Relaxed structures from a DFT study of Ru substituting for Ti at the (011) twin boundary in C54 TiSi2

They can include metastable forms and reference structures, such as a clean host or a free molecule. Learned potentials proposed many of the starting structures, and made any amorphous part.

A bicrystal and its third vector (RuSi128Ti63), relaxed in r2SCAN:
192
Lattice="9.5577 5.9227 0.0005 -9.5577 5.9227 -0.0003 0.001 0.0005 23.8806" pbc="T T T"
Ti -0.639 1.708 0
Ti -4.143 4.669 0.001
Ti 0.637 4.671 0.001
Ti 5.415 4.67 -0.001
Ti -5.416 7.632 0
Ti -0.64 7.631 0.003
Ti 4.142 7.632 0
Ti 0.638 10.593 0.002
Si -3 2.649 1.154
Si 1.78 2.646 1.153
Si -6.559 5.609 1.154
Si -1.777 5.606 1.154
Si 2.999 5.61 1.154
Si 7.776 5.609 1.154
Si -3.003 8.568 1.155
Si 1.777 8.571 1.154
Si 0.606 0.649 1.992
Si -5.385 3.606 1.989
Si -0.605 3.606 1.988
Si 4.173 3.608 1.99
Si -4.178 6.566 1.989
Si 0.607 6.571 1.991
Si 5.386 6.569 1.989
Si -0.607 9.534 1.995
Ti -1.777 1.572 3.025
Ti -3 4.537 3.03
Ti 1.778 4.532 3.027
Ti 6.555 4.533 3.03
Ti -6.559 7.494 3.029
Ti -1.776 7.494 3.027
Ti 3 7.498 3.026
Ti 1.775 10.455 3.028
Si 0.588 2.5 3.979
Si -5.37 5.471 3.983
Si -0.586 5.468 3.98
Si 4.192 5.473 3.968
Si -4.19 8.427 3.968
Si 0.594 8.426 3.983
Si 5.366 8.428 3.972
Si -0.59 11.386 3.978
Si -1.776 3.518 5.014
Si 3 3.518 5.01
Si -7.776 6.479 5.025
Si -2.989 6.471 5.011
Si 1.793 6.481 5.017
Si 6.566 6.482 5.024
Si 2.993 9.435 5.023
Si -1.787 9.454 5.026
Ti -0.601 1.474 5.981
Ti -4.179 4.436 5.976
Ti 0.606 4.439 5.97
Ti 5.382 4.435 5.955
Ti -5.365 7.404 5.974
Ti -0.599 7.399 5.98
Ti 4.194 7.392 5.974
Ti 0.581 10.359 5.994
Si -2.981 2.388 6.916
Si 1.796 2.4 6.918
Si 7.77 5.31 6.926
Si -6.561 5.359 6.924
Si -1.78 5.351 6.924
Si 3.003 5.365 6.924
Si -2.991 8.297 6.898
Si 1.796 8.311 6.92
Si 0.601 0.449 7.95
Si 4.188 3.411 7.938
Si -5.369 3.41 7.969
Si -0.577 3.41 7.956
Si -4.182 6.38 7.985
Si 0.594 6.359 7.965
Si 5.365 6.385 8.014
Si -0.547 9.287 7.964
Ti -1.772 1.396 8.918
Ti -2.991 4.339 8.913
Ti 1.799 4.342 8.917
Ru 6.527 4.366 8.927
Ti -6.536 7.324 8.917
Ti -1.776 7.295 8.912
Ti 3.019 7.285 8.917
Ti 1.773 10.266 8.918
Si 0.608 2.315 9.949
Si -5.381 5.266 9.948
Si -4.168 8.228 9.912
Si 5.392 8.214 9.932
Si -0.554 11.236 9.948
Si -0.595 5.266 9.95
Si 4.143 5.265 9.983
Si 0.614 8.229 9.963
Si -1.771 3.279 10.788
Si 3.004 3.253 10.789
Si -7.763 6.239 10.791
Si -2.992 6.225 10.783
Si 1.78 6.23 10.792
Si 6.56 6.215 10.769
Si -1.763 9.244 10.761
Si 3.004 9.186 10.784
Ti -0.642 1.24 11.929
Ti -4.136 4.199 11.935
Ti 0.642 4.211 11.941
Ti -5.403 7.174 11.937
Ti -0.646 7.169 11.931
Ti 4.152 7.16 11.936
Ti 0.613 10.13 11.917
Ti 5.414 4.196 11.964
Si -1.766 3.268 13.092
Si 3.007 3.268 13.095
Si -7.789 6.227 13.092
Si -3.002 6.232 13.086
Si 1.779 6.231 13.094
Si 6.554 6.224 13.096
Si -1.78 9.209 13.07
Si 2.999 9.188 13.089
Si 0.606 2.303 13.93
Si -5.384 5.269 13.921
Si -0.605 5.272 13.926
Si 4.172 5.268 13.937
Si -4.175 8.228 13.933
Si 0.606 8.227 13.923
Si 5.384 8.229 13.929
Si -0.602 11.187 13.934
Ti -1.775 1.38 14.96
Ti -3 4.342 14.954
Ti 1.777 4.343 14.961
Ti 6.556 4.341 14.956
Ti -6.556 7.3 14.958
Ti -1.778 7.308 14.955
Ti 3.001 7.306 14.959
Ti 1.778 10.264 14.961
Si 0.592 0.448 15.914
Si -5.367 3.407 15.912
Si -0.59 3.408 15.914
Si 4.188 3.407 15.915
Si -4.188 6.367 15.914
Si 0.589 6.371 15.914
Si 5.372 6.369 15.913
Si -0.592 9.335 15.909
Si -2.992 2.398 16.952
Si 1.79 2.397 16.955
Si -6.564 5.359 16.953
Si -1.787 5.358 16.952
Si 2.993 5.361 16.953
Si 7.769 5.358 16.954
Si -2.991 8.321 16.952
Si 1.788 8.321 16.954
Ti -0.597 1.476 17.907
Ti -4.183 4.437 17.906
Ti 0.597 4.439 17.905
Ti 5.375 4.437 17.908
Ti -5.373 7.4 17.907
Ti -0.597 7.4 17.906
Ti 4.184 7.4 17.907
Ti 0.597 10.361 17.905
Si -1.786 3.518 18.86
Si 2.993 3.517 18.863
Si -7.769 6.479 18.861
Si -2.991 6.479 18.862
Si 1.788 6.479 18.862
Si 6.565 6.479 18.862
Si -1.787 9.44 18.862
Si 2.993 9.441 18.862
Si 0.591 2.506 19.902
Si -5.368 5.468 19.903
Si -0.589 5.466 19.901
Si 4.19 5.469 19.903
Si -4.188 8.43 19.902
Si 0.591 8.428 19.903
Si 5.369 8.43 19.902
Si -0.59 11.389 19.901
Ti -1.776 1.571 20.854
Ti -3 4.535 20.854
Ti 1.778 4.534 20.856
Ti 6.558 4.534 20.855
Ti -6.556 7.496 20.854
Ti -1.776 7.496 20.855
Ti 3.001 7.496 20.856
Ti 1.779 10.456 20.855
Si 0.606 0.648 21.888
Si -5.382 3.609 21.888
Si -0.604 3.611 21.888
Si 4.175 3.608 21.889
Si -4.173 6.57 21.89
Si 0.605 6.572 21.888
Si 5.384 6.57 21.889
Si -0.604 9.532 21.89
Si -2.999 2.648 22.725
Si 1.778 2.647 22.726
Si -6.555 5.609 22.726
Si -1.777 5.609 22.726
Si 3.003 5.61 22.727
Si 7.781 5.608 22.728
Si -2.999 8.57 22.728
Si 1.778 8.571 22.727

A bicrystal and its third vector (RuSi32Ti15), relaxed in r2SCAN:
48
Lattice="4.7789 0 -0.0001 0 5.9227 0.0018 -0.0004 0.0072 23.8415" pbc="T T T"
Ti 4.135 1.712 0.005
Ti 0.632 4.672 0.004
Si 1.775 2.649 1.154
Si 2.991 5.612 1.157
Si 0.604 0.649 1.986
Si 4.166 3.61 1.986
Ti 2.997 1.578 3.03
Ti 1.77 4.538 3.035
Si 0.584 2.498 3.964
Si 4.191 5.478 3.972
Si 1.789 0.569 5.025
Si 3.01 3.542 5.026
Ti 4.194 1.469 5.985
Ti 0.595 4.441 5.977
Si 1.812 2.342 6.856
Si 3.005 5.309 6.923
Si 4.255 3.372 7.927
Si 0.602 0.478 8.011
Ti 3.063 1.398 8.911
Ru 1.736 4.378 8.927
Si 0.631 2.307 9.912
Si 4.206 5.321 9.971
Si 3.028 3.319 10.741
Si 1.805 0.31 10.767
Ti 4.147 1.254 11.904
Ti 0.613 4.206 11.924
Si 3.002 3.302 13.046
Si 1.754 0.323 13.073
Si 0.592 2.32 13.907
Si 4.163 5.286 13.909
Ti 2.993 1.4 14.921
Ti 1.766 4.356 14.923
Si 0.586 0.458 15.887
Si 4.178 3.42 15.884
Si 1.782 2.412 16.921
Si 2.982 5.376 16.921
Ti 4.174 1.494 17.87
Ti 0.59 4.453 17.87
Si 1.778 0.573 18.827
Si 2.985 3.533 18.828
Si 0.583 2.521 19.867
Si 4.182 5.484 19.866
Ti 2.993 1.588 20.82
Ti 1.769 4.55 20.82
Si 0.598 0.664 21.853
Si 4.167 3.625 21.853
Si 1.771 2.665 22.689
Si 2.996 5.624 22.69
